Relaxed structures from a DFT study of these cases:
- an antiparallel bilayer of PtS2 in AbC AcB stacking; sites lettered from the bottom, anions in capitals
- an antiparallel bilayer of PtS2 midway between AbC AcB and AbC BaC stacking; sites lettered from the bottom, anions in capitals

They can include metastable forms, forms that only their symmetry keeps from distorting, and reference structures, such as a clean host or a free molecule. Many lattices were held, and may come from another functional.

A free-standing sheet (2 Pt and 4 S atoms), relaxed in r2SCAN+rVV10:
6
Lattice="3.0547 -1.7636 0 3.0547 1.7636 0 0 0 23" pbc="T T F"
S 0 0 7.545
Pt 2.036 0 8.796
S 4.073 0 10.038
S 0 0 12.96
Pt 4.073 0 14.205
S 2.036 0 15.455

A free-standing sheet (2 Pt and 4 S atoms), relaxed in r2SCAN+rVV10 with the layers' lateral shift held:
6
Lattice="3.0547 -1.7636 0 3.0547 1.7636 0 0 0 23" pbc="T T F"
S 0.001 0 7.475
Pt 2.035 0 8.725
S 4.074 0 9.969
S 1.019 0 13.031
Pt 5.09 0 14.275
S 3.055 0 15.525

A free-standing sheet (2 Pt and 4 S atoms), relaxed in rev-vdW-DF2:
6
Lattice="3.0714 -1.7733 0 3.0714 1.7733 0 0 0 23" pbc="T T F"
S 0 0 7.604
Pt 2.048 0 8.858
S 4.095 0 10.101
S 0 0 12.896
Pt 4.095 0 14.144
S 2.048 0 15.396

A free-standing sheet (2 Pt and 4 S atoms), relaxed in rev-vdW-DF2 with the layers' lateral shift held:
6
Lattice="3.0714 -1.7733 0 3.0714 1.7733 0 0 0 23" pbc="T T F"
S 0.001 0 7.531
Pt 2.046 0 8.783
S 4.096 0 10.029
S 1.025 0 12.971
Pt 5.117 0 14.217
S 3.072 0 15.469

A free-standing sheet (1 Pt and 2 S atoms), relaxed in LDA with the lattice free:
3
Lattice="3.0472 -1.7593 0 3.0472 1.7593 0 0 0 17" pbc="T T F"
S 0 0 7.284
Pt 2.031 0 8.5
S 4.063 0 9.716

A free-standing sheet (2 Pt and 4 S atoms), relaxed in LDA:
6
Lattice="3.0472 -1.7593 0 3.0472 1.7593 0 0 0 23" pbc="T T F"
S 0 0 7.749
Pt 2.031 0 8.97
S 4.063 0 10.181
S 0 0 12.815
Pt 4.063 0 14.033
S 2.031 0 15.252

A free-standing sheet (2 Pt and 4 S atoms), relaxed in LDA with the layers' lateral shift held:
6
Lattice="3.0472 -1.7593 0 3.0472 1.7593 0 0 0 23" pbc="T T F"
S 0.001 0 7.672
Pt 2.029 0 8.892
S 4.064 0 10.106
S 1.016 0 12.894
Pt 5.077 0 14.108
S 3.049 0 15.328
